Relaxed structures from a DFT study of interstitial H in amorphous In-Ga-Zn oxide (In:Ga:Zn = 1:1:2)

They can include metastable forms and reference structures, such as a clean host or a free molecule. Learned potentials proposed many of the starting structures, and made any amorphous part.

A periodic cell (Ga18HIn18O90Zn36, charge +1), relaxed in HSE06:
163
Lattice="12.7268 0 0 0 12.7268 0 0 0 12.7268" pbc="T T T"
In 4.46 2.456 0.423
O 4.471 0.325 0.547
Zn 10.759 9.991 0.507
Ga 10.601 2.391 0.733
O 11.176 0.441 0.916
Zn 7.806 1.046 0.851
Ga 2.087 4.961 0.852
In 5.614 5.79 0.941
O 3.502 6.169 0.912
O 12.204 8.651 1.03
Zn 0.523 0.272 1.066
O 7.843 5.011 1.053
Ga 9.658 5.497 1.109
Zn 7.991 11.086 1.136
O 1.221 11.271 1.199
O 10.926 4.154 1.33
O 0.638 2.092 1.587
H 8.743 8.894 1.603
O 6.394 2.004 1.746
Zn 2.616 7.817 1.66
In 5.261 9.602 2.049
O 10.79 10.755 2.341
O 8.653 12.524 2.271
O 5.815 7.649 2.381
O 6.255 11.357 2.352
O 3.842 2.427 2.53
Zn 7.144 3.689 2.452
O 1.51 4.609 2.525
O 8.397 9.141 2.477
In 5.005 0.528 2.597
O 9.394 6.534 2.579
Ga 10.515 12.645 2.592
O 10.482 2.012 2.739
O 3.332 9.728 2.699
Ga 2.179 11.182 2.712
In 12.393 3.658 2.814
O 5.658 4.936 2.87
Zn 12.698 8.727 2.9
Zn 2.005 1.91 3.044
Zn 7.681 7.254 2.97
O 2.904 0.03 3.267
O 1.613 7.675 3.309
Ga 9.938 9.703 3.543
Ga 10.579 6.557 3.947
O 11.083 8.326 3.914
O 0.924 10.413 3.94
O 12.004 5.405 3.973
In 4.383 3.653 4.111
O 8.182 3.709 4.063
Zn 1.593 5.809 4.069
In 7.423 11.831 4.127
Ga 9.432 2.423 4.16
O 11.504 12.642 4.183
In 5.085 6.694 4.265
O 0.701 2.615 4.427
O 5.66 0.433 4.579
O 3.516 5.457 4.589
O 8.365 0.918 4.681
In 2.49 9.115 4.739
O 7.096 6.929 4.851
O 9.036 10.507 4.899
Ga 12.525 11.405 5.08
Zn 3.652 0.152 5.221
O 4.379 8.403 5.18
O 6.461 10.261 5.151
Zn 12.131 1.472 5.311
Zn 6.809 1.917 5.441
Zn 7.885 5.086 5.441
O 9.745 5.898 5.405
O 3.366 2.119 5.514
O 5.823 3.547 5.625
Zn 7.478 8.726 5.592
O 3.444 10.998 5.62
O 10.439 2.465 5.731
Zn 11.908 5.259 5.949
O 1.179 5.195 5.989
Ga 4.899 10 6.049
O 11.713 10.058 6.03
O 0.625 12.676 6.123
In 1.775 3.243 6.333
Zn 9.335 0.846 6.352
O 1.56 8.296 6.364
Ga 12.637 8.755 6.943
O 11.638 7.213 7.007
O 8.719 8.603 7.042
In 9.857 10.351 6.968
Zn 4.721 2.809 7.057
Zn 2.068 6.542 7.074
Zn 9.584 6.729 7.104
O 7.944 1.911 7.197
O 10.326 12.288 7.196
O 8.293 5.001 7.426
Zn 9.575 3.465 7.463
O 0.389 2.247 7.573
O 11.345 4.619 7.671
O 3.896 6.565 7.683
Ga 0.742 0.467 7.847
O 5.298 9.645 7.792
O 3.189 3.625 7.943
O 5.316 1.163 7.982
Ga 7.099 1.079 8.591
Ga 11.778 6.264 8.647
Zn 4.953 7.903 8.575
O 0.146 9.533 8.584
Ga 3.959 5.115 8.736
O 2.254 0.074 8.891
Zn 10.526 0.348 8.861
Ga 7.278 5.327 8.947
O 0.957 6.569 8.867
O 10.251 2.332 9.014
O 5.67 4.404 8.968
O 6.788 7.109 8.976
O 7.462 12.041 8.964
O 9.952 6.97 9.136
In 8.409 8.399 9.149
Zn 6.006 10.805 9.079
In 12.081 3.287 9.224
O 9.783 10.041 9.265
O 12.443 12.62 9.321
In 4.107 0.599 9.497
In 1.567 8.475 9.652
O 3.618 8.343 10.083
Zn 11.538 9.647 10.053
O 7.243 1.991 10.168
O 11.729 5.203 10.2
O 7.14 9.63 10.31
Ga 1.268 12.14 10.333
O 1.028 3.369 10.399
O 3.2 5.38 10.421
Zn 5.809 3.22 10.472
O 8.254 4.747 10.451
O 4.768 11.635 10.521
O 9.724 0.15 10.619
Zn 1.017 5.428 10.604
Zn 9.119 2.107 10.661
Zn 2.897 3.462 10.712
Zn 9.904 5.731 10.724
O 1.891 10.51 10.781
In 8.504 11.223 10.765
O 4.232 2.096 10.867
O 12.698 8.301 11.041
Zn 3.668 9.85 11.396
In 11.526 0.179 11.584
Zn 3.68 6.94 11.624
Zn 6.35 8.669 11.689
O 11.787 10.821 11.702
O 0.941 0.494 11.78
O 11.503 2.315 11.796
Zn 7.685 3.993 12.149
O 5.63 7.054 12.072
Zn 0.747 2.539 12.21
Ga 5.471 11.928 12.241
O 7.257 12.283 12.324
O 5.692 3.965 12.372
O 10.224 6.514 12.449
O 0.89 5.821 12.496
Zn 12.104 7.033 12.501
In 0.816 9.732 12.503
O 8.949 10.062 12.557
O 8.875 2.407 12.662
O 2.605 3.395 12.72
O 2.622 8.63 12.669
O 5.253 10.084 12.691

A periodic cell (Ga18HIn18O90Zn36, charge +1), relaxed in r2SCAN:
163
Lattice="12.7268 0 0 0 12.7268 0 0 0 12.7268" pbc="T T T"
In 4.471 2.42 0.409
O 4.466 0.293 0.536
Zn 10.759 9.955 0.54
Ga 10.596 2.386 0.718
O 11.181 0.443 0.915
Zn 7.828 0.929 0.885
Ga 2.113 4.936 0.871
In 5.623 5.792 0.935
O 3.494 6.182 0.906
O 7.823 4.983 1.023
O 12.204 8.603 1.042
Zn 0.539 0.29 1.078
O 10.938 4.212 1.214
Ga 9.591 5.431 1.212
Zn 8.109 10.814 1.214
O 1.202 11.279 1.208
O 0.637 2.114 1.567
O 6.412 1.961 1.726
Zn 2.605 7.841 1.676
In 5.293 9.608 2.097
O 8.696 12.435 2.243
O 5.813 7.624 2.339
O 10.853 10.71 2.355
O 6.173 11.417 2.402
O 3.834 2.412 2.523
Zn 7.103 3.635 2.452
O 1.519 4.594 2.543
O 9.399 6.649 2.526
In 4.987 0.512 2.619
Ga 10.548 12.593 2.582
O 10.537 2.1 2.715
O 8.202 9.401 2.706
O 3.316 9.71 2.678
Ga 2.173 11.179 2.721
In 12.369 3.653 2.808
O 5.627 4.891 2.851
Zn 7.727 7.525 2.904
Zn 12.649 8.781 2.939
Zn 1.995 1.91 3.044
O 2.874 0.036 3.286
O 1.579 7.678 3.315
Ga 9.837 9.74 3.552
O 8.268 3.837 3.95
O 11.981 5.425 3.93
Ga 10.562 6.604 3.938
O 0.919 10.401 3.944
O 11.028 8.379 3.958
Ga 9.442 2.486 4.127
In 4.364 3.642 4.124
Zn 1.578 5.819 4.068
In 7.456 11.808 4.107
O 11.554 12.687 4.149
In 5.117 6.666 4.229
O 0.709 2.619 4.429
O 5.652 0.433 4.626
O 8.353 0.997 4.606
O 3.505 5.47 4.612
In 2.514 9.101 4.737
O 7.134 6.921 4.799
O 9.181 10.76 4.942
O 4.453 8.435 5.121
Ga 12.526 11.419 5.071
Zn 3.649 0.16 5.244
Zn 12.134 1.493 5.337
O 6.557 10.315 5.312
Zn 7.888 5.097 5.406
O 9.78 5.88 5.404
Zn 6.779 1.879 5.465
O 3.385 2.125 5.527
O 5.867 3.564 5.617
Zn 7.435 8.67 5.588
O 3.456 11 5.603
O 10.44 2.503 5.715
Zn 11.859 5.239 5.927
O 1.137 5.201 5.977
Ga 4.923 10.025 6.06
O 11.742 10.085 6.052
O 0.658 12.687 6.105
Zn 9.347 0.81 6.257
In 1.765 3.243 6.332
O 1.588 8.302 6.39
Ga 12.65 8.77 6.945
O 11.643 7.227 7.015
O 8.739 8.605 6.994
In 9.861 10.402 6.959
Zn 4.751 2.84 7.067
Zn 2.059 6.524 7.054
Zn 9.593 6.747 7.083
O 7.973 1.879 7.175
O 10.406 12.356 7.176
Zn 9.557 3.44 7.436
O 8.299 4.997 7.405
O 0.351 2.239 7.56
O 11.345 4.628 7.689
O 3.883 6.569 7.671
Ga 0.727 0.455 7.842
O 5.227 9.653 7.825
O 3.18 3.619 7.943
O 5.337 1.172 7.964
Ga 7.12 1.063 8.579
Ga 11.788 6.273 8.647
Zn 4.936 7.9 8.583
O 0.152 9.54 8.599
Ga 3.944 5.118 8.73
O 2.261 0.077 8.874
Zn 10.503 0.377 8.857
O 5.659 4.377 8.926
Ga 7.257 5.322 8.908
O 0.966 6.545 8.875
O 6.769 7.105 8.918
O 10.213 2.356 9.03
O 7.477 12.024 8.963
O 9.94 6.97 9.138
In 8.39 8.412 9.103
Zn 6.012 10.8 9.072
In 12.066 3.277 9.236
O 9.791 10.051 9.235
O 12.441 12.625 9.339
In 4.138 0.56 9.486
In 1.583 8.474 9.65
Zn 11.532 9.651 10.048
O 3.632 8.326 10.101
O 7.235 1.973 10.172
O 11.711 5.228 10.243
O 7.122 9.614 10.298
Ga 1.295 12.154 10.333
O 1.033 3.374 10.388
O 3.203 5.367 10.427
Zn 5.8 3.216 10.453
O 8.201 4.757 10.461
O 4.794 11.605 10.544
O 9.723 0.142 10.617
Zn 1.05 5.418 10.588
Zn 9.874 5.628 10.605
Zn 9.106 2.077 10.679
Zn 2.907 3.433 10.692
O 1.907 10.511 10.782
In 8.52 11.189 10.782
O 4.237 2.077 10.853
O 12.684 8.285 11.039
Zn 3.68 9.844 11.411
In 11.544 0.168 11.573
Zn 3.681 6.93 11.632
Zn 6.33 8.655 11.68
O 11.78 10.803 11.712
O 0.964 0.505 11.789
O 11.502 2.321 11.775
O 5.646 7.012 12.018
Zn 7.661 3.908 12.146
Zn 0.751 2.555 12.209
Ga 5.506 11.884 12.28
O 5.685 3.953 12.351
O 7.312 12.144 12.398
O 0.871 5.726 12.494
O 10.163 6.569 12.451
Zn 12.245 7.043 12.526
H 9.694 7.42 12.509
In 0.811 9.75 12.507
O 9.014 9.903 12.467
O 8.857 2.356 12.677
O 2.616 3.382 12.706
O 2.594 8.603 12.657
O 5.248 10.04 12.711

A periodic cell (Ga18HIn18O90Zn36, charge +1), relaxed in HSE06:
163
Lattice="12.7268 0 0 0 12.7268 0 0 0 12.7268" pbc="T T T"
In 4.469 2.426 0.413
O 4.486 0.31 0.535
Zn 10.77 9.966 0.529
Ga 10.586 2.373 0.739
O 11.183 0.43 0.924
Zn 7.818 0.926 0.888
Ga 2.114 4.937 0.858
In 5.616 5.787 0.933
O 3.494 6.181 0.889
O 7.831 4.983 1.023
O 12.218 8.62 1.036
Zn 0.529 0.29 1.074
Ga 9.595 5.424 1.22
Zn 8.123 10.817 1.206
O 1.21 11.284 1.213
O 10.926 4.193 1.25
O 0.631 2.117 1.577
O 6.412 1.964 1.737
Zn 2.619 7.844 1.668
In 5.291 9.621 2.104
O 8.688 12.429 2.249
O 5.797 7.642 2.34
O 10.832 10.713 2.348
O 6.162 11.421 2.405
O 3.842 2.424 2.524
Zn 7.107 3.648 2.452
O 1.513 4.612 2.528
O 9.395 6.638 2.529
In 4.994 0.525 2.615
Ga 10.535 12.593 2.587
O 10.511 2.068 2.72
O 8.201 9.394 2.684
O 3.325 9.721 2.682
Ga 2.179 11.181 2.721
In 12.383 3.667 2.804
O 5.634 4.906 2.842
Zn 7.719 7.524 2.895
Zn 12.655 8.783 2.937
Zn 2.001 1.919 3.044
O 2.883 0.039 3.271
O 1.59 7.691 3.308
Ga 9.828 9.737 3.536
O 11.972 5.425 3.925
Ga 10.564 6.61 3.93
O 11.024 8.382 3.936
O 0.927 10.411 3.946
O 8.258 3.81 3.971
Ga 9.428 2.458 4.133
In 4.375 3.65 4.116
Zn 1.605 5.828 4.056
In 7.443 11.796 4.101
In 5.122 6.684 4.223
O 11.541 12.665 4.154
O 0.694 2.631 4.421
O 5.641 0.424 4.614
O 8.342 0.968 4.612
O 3.531 5.474 4.583
In 2.512 9.106 4.732
O 7.128 6.936 4.792
O 9.151 10.713 4.944
O 4.435 8.428 5.125
Ga 12.528 11.414 5.076
Zn 3.652 0.151 5.221
Zn 12.129 1.484 5.311
O 6.529 10.308 5.283
Zn 7.918 5.121 5.393
O 9.785 5.909 5.401
Zn 6.776 1.861 5.467
O 3.357 2.129 5.509
O 5.837 3.525 5.609
Zn 7.45 8.691 5.588
O 3.448 10.99 5.603
O 10.427 2.473 5.714
Zn 11.884 5.274 5.923
O 1.16 5.207 5.965
Ga 4.912 10.017 6.058
O 11.749 10.082 6.063
O 0.635 12.69 6.115
Zn 9.33 0.802 6.268
In 1.764 3.253 6.319
O 1.583 8.303 6.37
O 11.654 7.232 7.019
O 8.739 8.608 7.005
Ga 12.662 8.772 6.953
In 9.868 10.383 6.952
Zn 4.717 2.802 7.05
Zn 2.063 6.538 7.061
Zn 9.6 6.748 7.093
O 7.959 1.864 7.184
O 10.356 12.328 7.193
Zn 9.557 3.433 7.438
O 8.304 4.995 7.406
O 0.384 2.25 7.563
O 11.358 4.634 7.674
O 3.882 6.567 7.685
Ga 0.746 0.468 7.842
O 5.234 9.656 7.818
O 3.179 3.631 7.923
O 5.323 1.166 7.995
Ga 7.11 1.063 8.592
Ga 11.795 6.274 8.644
Zn 4.942 7.902 8.575
O 0.169 9.53 8.605
Ga 3.951 5.109 8.724
O 2.262 0.083 8.891
Zn 10.524 0.371 8.857
O 5.664 4.395 8.947
Ga 7.264 5.325 8.911
O 0.964 6.561 8.881
O 6.786 7.107 8.918
O 10.24 2.354 9.028
O 7.457 12.03 8.994
O 9.949 6.98 9.139
In 8.396 8.412 9.104
Zn 6.005 10.789 9.089
In 12.08 3.287 9.202
O 9.789 10.041 9.235
O 12.449 12.631 9.323
In 4.13 0.556 9.51
In 1.58 8.474 9.672
Zn 11.539 9.664 10.045
O 3.623 8.327 10.105
O 7.251 1.991 10.169
O 11.712 5.217 10.221
O 7.134 9.602 10.301
Ga 1.276 12.153 10.332
O 1.017 3.364 10.387
O 3.201 5.356 10.416
Zn 5.797 3.211 10.451
O 8.207 4.767 10.464
O 9.732 0.128 10.616
Zn 1.043 5.407 10.583
Zn 9.882 5.64 10.602
O 4.788 11.61 10.557
Zn 9.123 2.063 10.684
Zn 2.893 3.431 10.702
O 1.9 10.522 10.784
In 8.517 11.188 10.774
O 4.233 2.082 10.852
O 12.693 8.299 11.046
Zn 3.669 9.844 11.419
In 11.531 0.172 11.588
Zn 3.707 6.916 11.613
Zn 6.343 8.665 11.704
O 11.797 10.817 11.707
O 0.941 0.502 11.784
O 11.485 2.309 11.805
O 5.661 7.014 12.036
Zn 7.665 3.91 12.147
Zn 0.732 2.552 12.208
Ga 5.509 11.883 12.287
O 5.685 3.945 12.363
O 7.31 12.14 12.394
O 0.867 5.72 12.49
O 10.175 6.554 12.463
Zn 12.265 7.06 12.531
H 9.709 7.4 12.524
In 0.817 9.768 12.509
O 9.025 9.917 12.453
O 8.856 2.351 12.684
O 2.615 3.378 12.712
O 2.583 8.623 12.66
O 5.251 10.043 12.721

A periodic cell (Ga18HIn18O90Zn36, charge +1), relaxed in r2SCAN:
163
Lattice="12.7268 0 0 0 12.7268 0 0 0 12.7268" pbc="T T T"
O 5.172 10.031 0.06
In 4.483 2.438 0.398
O 4.492 0.312 0.517
Ga 10.603 2.437 0.73
Zn 10.066 8.615 0.704
O 11.203 0.479 0.921
Zn 7.852 0.926 0.877
Ga 2.132 4.972 0.865
In 5.637 5.82 0.93
O 3.509 6.23 0.903
O 7.857 5.002 1.043
Zn 0.564 0.283 1.066
Ga 9.649 5.495 1.117
O 12.026 8.45 1.075
Zn 8.346 10.89 1.082
O 10.992 4.252 1.175
O 1.172 11.246 1.209
O 0.685 2.103 1.571
O 6.458 1.963 1.736
Zn 2.583 7.869 1.685
O 8.635 9.18 2.219
O 8.798 12.414 2.24
O 5.88 7.67 2.349
In 5.363 9.673 2.283
O 6.269 11.491 2.278
Zn 7.14 3.664 2.444
O 3.851 2.419 2.51
O 1.528 4.621 2.529
In 5.003 0.536 2.599
O 9.451 6.559 2.572
O 11.082 10.692 2.565
Ga 10.659 12.513 2.575
O 10.592 2.204 2.723
O 3.341 9.71 2.695
Ga 2.183 11.171 2.707
In 12.392 3.657 2.801
O 5.65 4.912 2.838
Zn 7.783 7.467 2.858
Zn 12.593 8.877 2.921
Zn 2.016 1.898 3.062
O 2.908 0.024 3.265
O 1.528 7.719 3.306
Ga 9.923 9.699 3.53
O 8.189 3.741 4.047
O 12.041 5.396 3.983
Ga 10.618 6.556 3.966
O 11.055 8.326 4.029
O 0.944 10.45 3.97
In 7.453 11.865 4.039
Ga 9.486 2.486 4.134
In 4.354 3.664 4.102
Zn 1.563 5.849 4.066
O 11.518 0.038 4.217
In 5.152 6.67 4.227
O 0.741 2.633 4.437
O 5.697 0.435 4.604
O 8.402 0.971 4.603
O 3.506 5.489 4.565
In 2.467 9.092 4.739
O 6.343 10.104 4.731
O 7.189 6.954 4.758
O 8.956 10.483 4.908
Ga 12.516 11.46 5.065
Zn 3.676 0.139 5.242
O 4.344 8.325 5.192
Zn 12.16 1.546 5.386
Zn 6.829 1.96 5.386
Zn 7.923 5.136 5.402
O 9.819 5.844 5.434
O 3.384 2.1 5.512
Zn 7.552 8.782 5.454
O 5.821 3.575 5.613
O 3.501 10.982 5.605
O 10.444 2.533 5.746
O 1.167 5.228 6.011
Zn 11.896 5.245 5.98
Ga 4.947 9.936 5.957
O 11.712 10.113 6.034
O 0.656 12.698 6.136
Zn 9.341 0.873 6.296
In 1.787 3.263 6.334
O 1.555 8.322 6.406
Ga 12.625 8.799 6.948
Zn 4.737 2.788 7.036
O 8.679 8.609 6.997
In 9.841 10.375 6.957
Zn 2.052 6.567 7.099
Zn 9.577 6.772 7.088
O 11.611 7.264 7.056
O 7.94 1.922 7.157
O 10.337 12.33 7.162
Zn 9.569 3.502 7.443
O 8.3 5.043 7.42
O 0.355 2.275 7.569
O 11.349 4.665 7.738
O 3.88 6.596 7.696
O 5.447 9.623 7.698
Ga 0.752 0.498 7.862
O 3.206 3.62 7.938
O 5.302 1.145 7.963
Ga 7.092 1.074 8.543
Zn 4.925 7.943 8.574
O 0.136 9.575 8.601
Ga 3.986 5.118 8.71
Ga 11.752 6.316 8.698
Zn 10.519 0.395 8.824
O 2.266 0.066 8.904
O 5.689 4.384 8.942
Ga 7.281 5.336 8.947
O 0.946 6.603 8.904
O 7.439 12.022 8.902
O 10.211 2.37 9.009
O 6.733 7.104 8.978
In 8.321 8.428 9.106
Zn 5.953 10.793 9.092
O 9.913 7.035 9.167
O 9.74 10.065 9.194
In 12.039 3.322 9.287
O 12.436 12.674 9.344
In 4.143 0.564 9.528
In 1.54 8.521 9.726
Zn 11.451 9.563 9.964
O 3.621 8.393 10.136
O 7.217 1.952 10.156
O 11.686 5.29 10.298
Ga 1.274 12.151 10.344
O 1.034 3.39 10.39
O 3.217 5.373 10.397
O 7.098 9.639 10.352
Zn 5.817 3.227 10.465
O 8.261 4.756 10.471
O 9.719 0.188 10.585
Zn 9.081 2.128 10.646
Zn 1.072 5.432 10.556
O 4.798 11.6 10.564
Zn 2.91 3.45 10.679
In 8.491 11.251 10.685
Zn 9.845 5.83 10.754
O 4.241 2.102 10.861
O 1.782 10.504 10.875
O 12.566 8.299 11.042
In 11.529 0.276 11.557
Zn 3.669 6.909 11.607
Zn 3.538 9.842 11.58
O 11.67 10.862 11.626
Zn 6.181 8.688 11.671
O 0.943 0.516 11.791
O 11.521 2.387 11.78
O 5.629 6.991 11.983
H 10.765 10.591 12.051
Zn 0.775 2.591 12.235
Zn 7.689 3.944 12.161
O 9.368 10.096 12.342
Ga 5.521 11.84 12.321
O 5.711 3.964 12.36
Zn 12.154 6.898 12.448
O 7.345 12.107 12.382
O 0.923 5.751 12.454
O 10.123 6.732 12.519
In 0.56 9.702 12.592
O 8.872 2.359 12.668
O 2.638 3.415 12.701
O 2.401 8.605 12.674

A periodic cell (Ga18HIn18O90Zn36, charge +1), relaxed in HSE06:
163
Lattice="12.7268 0 0 0 12.7268 0 0 0 12.7268" pbc="T T T"
O 2.358 8.667 0.003
In 4.487 2.433 0.406
O 4.532 0.312 0.529
Zn 10.085 8.617 0.672
Ga 10.594 2.447 0.751
O 11.187 0.483 0.946
Zn 7.861 0.912 0.887
Ga 2.134 4.954 0.851
In 5.641 5.801 0.932
O 3.51 6.216 0.87
O 7.867 4.992 1.036
Zn 0.539 0.308 1.069
Ga 9.653 5.497 1.117
O 12.044 8.446 1.071
Zn 8.352 10.864 1.086
O 11 4.265 1.164
O 1.147 11.275 1.215
O 0.683 2.126 1.57
O 6.468 1.955 1.739
Zn 2.543 7.83 1.673
In 5.257 9.643 2.071
O 8.658 9.136 2.17
O 8.777 12.383 2.246
O 5.866 7.694 2.329
Zn 7.152 3.668 2.443
O 6.226 11.383 2.414
O 3.878 2.441 2.51
O 1.52 4.64 2.514
O 11.076 10.648 2.508
In 5.029 0.529 2.595
O 9.424 6.51 2.597
Ga 10.637 12.444 2.558
O 10.596 2.266 2.732
O 3.314 9.736 2.676
Ga 2.166 11.193 2.7
In 12.393 3.671 2.796
O 5.677 4.939 2.837
Zn 7.776 7.474 2.844
Zn 12.616 8.845 2.925
Zn 2.034 1.926 3.051
O 2.915 0.041 3.234
O 1.554 7.724 3.322
Ga 9.937 9.651 3.484
O 12.037 5.387 3.988
Ga 10.611 6.534 3.966
O 11.069 8.294 4.003
O 0.952 10.453 3.969
Ga 9.484 2.464 4.141
In 4.372 3.699 4.089
O 8.15 3.686 4.091
Zn 1.58 5.852 4.064
In 7.435 11.843 4.117
In 5.156 6.73 4.216
O 11.514 12.725 4.178
O 0.735 2.641 4.425
O 3.541 5.534 4.524
O 5.685 0.49 4.581
O 8.408 0.941 4.603
In 2.507 9.125 4.728
O 7.179 7.004 4.751
O 8.999 10.425 4.851
O 4.434 8.452 5.123
Ga 12.516 11.446 5.06
Zn 3.69 0.161 5.199
Zn 12.15 1.525 5.322
O 6.495 10.373 5.305
Zn 6.852 1.998 5.357
Zn 7.922 5.148 5.401
O 9.806 5.841 5.432
O 3.367 2.132 5.478
Zn 7.53 8.796 5.509
O 5.801 3.588 5.607
O 3.452 11.018 5.616
O 10.445 2.5 5.743
O 1.2 5.219 6.002
Zn 11.927 5.263 5.98
O 11.731 10.1 6.04
Ga 4.898 10.022 6.084
O 0.601 12.711 6.134
Zn 9.327 0.871 6.307
In 1.781 3.255 6.321
O 1.576 8.316 6.362
Ga 12.655 8.784 6.934
In 9.845 10.348 6.912
Zn 4.72 2.764 6.999
O 11.642 7.245 7.042
O 8.713 8.591 7.019
Zn 2.056 6.575 7.102
Zn 9.597 6.756 7.093
O 7.936 1.933 7.159
O 10.27 12.294 7.174
Zn 9.563 3.494 7.449
O 8.299 5.051 7.431
O 0.391 2.285 7.584
O 11.353 4.662 7.723
O 3.885 6.576 7.698
O 5.199 9.655 7.848
Ga 0.749 0.504 7.854
O 3.209 3.601 7.919
O 5.304 1.154 7.969
Ga 7.09 1.091 8.549
Zn 4.897 7.915 8.619
O 0.155 9.54 8.591
Ga 3.99 5.086 8.69
Ga 11.764 6.308 8.691
Zn 10.53 0.366 8.825
O 2.253 0.076 8.907
O 0.948 6.603 8.907
O 7.43 12.049 8.946
O 10.238 2.354 9.003
O 5.698 4.407 8.965
Ga 7.287 5.351 8.961
O 6.753 7.125 9.002
In 8.359 8.427 9.11
Zn 5.965 10.814 9.097
In 12.052 3.319 9.248
O 9.943 7.038 9.169
O 9.745 10.066 9.188
O 12.435 12.661 9.322
In 4.122 0.581 9.502
In 1.519 8.505 9.756
Zn 11.463 9.581 9.947
O 7.239 1.984 10.147
O 3.575 8.33 10.196
O 11.695 5.268 10.273
O 7.126 9.64 10.335
Ga 1.253 12.15 10.335
O 1.016 3.368 10.39
O 3.215 5.326 10.373
Zn 5.809 3.222 10.464
O 8.266 4.78 10.483
Zn 1.067 5.405 10.547
O 4.788 11.649 10.543
O 9.727 0.177 10.592
Zn 9.105 2.114 10.649
Zn 2.893 3.418 10.683
In 8.502 11.248 10.683
Zn 9.868 5.83 10.752
O 4.244 2.089 10.858
O 1.763 10.508 10.863
O 12.561 8.316 11.051
In 11.511 0.278 11.585
Zn 3.707 6.828 11.582
Zn 6.2 8.656 11.606
Zn 3.491 9.819 11.58
O 11.667 10.874 11.624
O 0.912 0.508 11.78
O 11.5 2.372 11.806
O 5.646 6.985 12.009
H 10.76 10.595 12.032
Zn 0.751 2.585 12.231
Zn 7.693 3.935 12.157
O 9.381 10.107 12.324
Ga 5.518 11.869 12.258
O 5.71 3.951 12.372
O 0.941 5.753 12.441
O 7.338 12.081 12.399
O 10.136 6.728 12.524
Zn 12.178 6.911 12.456
In 0.54 9.735 12.604
O 8.873 2.351 12.678
O 2.643 3.397 12.702
O 5.167 10.043 12.698
